Relaxed surfaces of La2Ni2Cd (Cmmm)

Miller indices refer to the conventional cell with roughly a = 4.0 Å, b = 14.6 Å, c = 3.9 Å. A slab's termination, or an adsorbate's site, needn't be the most stable one. Unless it was free, the lattice is the bulk crystal's, which may come from another functional.

A (010) slab (1 Cd, 2 La and 2 Ni atoms), relaxed in r2SCAN with the first 3 atoms held:
5
Lattice="3.8656 0 0 0 4.0083 0 0 0 21.0207" pbc="T T F"
La 0 0 6.654
Ni 1.933 2.004 7.573
Ni 1.933 0 8.953
La 0 2.004 9.941
Cd 1.933 0 11.897

A (010) slab with Cl added as an adsorbate (2 Cd, 1 Cl, 4 La and 4 Ni atoms), relaxed in r2SCAN with the first 4 atoms held:
11
Lattice="3.8656 4.0083 0 -3.8656 4.0083 0 0 0 21.0207" pbc="T T F"
Cd -1.933 4.008 6.652
Cd 1.933 4.008 6.652
La 0 2.004 8.614
La 0 6.012 8.614
Ni -1.933 3.917 9.608
Ni 1.933 4.097 9.612
Ni -1.932 6.01 10.668
Ni -1.932 2.004 11.081
La -3.864 4.007 11.973
La 0.001 4.008 11.972
Cl -1.93 6.01 13.675

A (010) slab with Cl added as an adsorbate (2 Cd, 1 Cl, 4 La and 4 Ni atoms), relaxed in r2SCAN with the first 4 atoms held:
11
Lattice="3.8656 4.0083 0 -3.8656 4.0083 0 0 0 21.0207" pbc="T T F"
Cd -1.933 4.008 6.652
Cd 1.933 4.008 6.652
La 0 2.004 8.614
La 0 6.012 8.614
Ni -1.933 4.008 9.549
Ni 1.933 4.013 9.533
Ni -1.933 2.015 10.84
Ni -1.933 6.007 10.821
La 0.092 4.007 11.967
La 3.773 4.007 11.967
Cl 1.933 3.937 14.19

A (010) slab with Cl added as an adsorbate (2 Cd, 1 Cl, 4 La and 4 Ni atoms), relaxed in r2SCAN with the first 4 atoms held:
11
Lattice="3.8656 4.0083 0 -3.8656 4.0083 0 0 0 21.0207" pbc="T T F"
Cd -1.933 4.008 6.652
Cd 1.933 4.008 6.652
La 0 2.004 8.614
La 0 6.012 8.614
Ni -1.836 4.008 9.564
Ni 1.836 4.008 9.564
Ni -1.933 2.004 10.857
Ni 1.933 2.004 10.857
La 0 0 11.935
La 0 4.008 12.001
Cl 0 0 14.572

A (010) slab with OH added as an adsorbate (2 Cd, 1 H, 4 La, 4 Ni and 1 O atoms), relaxed in r2SCAN with the first 4 atoms held:
12
Lattice="3.8656 4.0083 0 -3.8656 4.0083 0 0 0 21.0207" pbc="T T F"
Cd -1.933 4.008 6.652
Cd 1.933 4.008 6.652
La 0 2.004 8.614
La 0 6.012 8.614
Ni -1.933 4.008 9.545
Ni 1.933 4.012 9.536
Ni -1.933 2.027 10.827
Ni -1.933 5.992 10.818
La 0.145 4.003 11.978
La 3.72 4.003 11.978
O 1.933 3.971 13.659
H 1.933 4.625 14.366

A (010) slab with OH added as an adsorbate (2 Cd, 1 H, 4 La, 4 Ni and 1 O atoms), relaxed in r2SCAN with the first 4 atoms held:
12
Lattice="3.8656 4.0083 0 -3.8656 4.0083 0 0 0 21.0207" pbc="T T F"
Cd -1.933 4.008 6.652
Cd 1.933 4.008 6.652
La 0 2.004 8.614
La 0 6.012 8.614
Ni -1.932 4.006 9.58
Ni 1.932 4.006 9.58
Ni -1.859 6.01 10.836
Ni 1.859 6.01 10.836
La 0 0.194 11.976
La 0 3.804 11.975
O 0 2.002 13.645
H 0 2.023 14.604
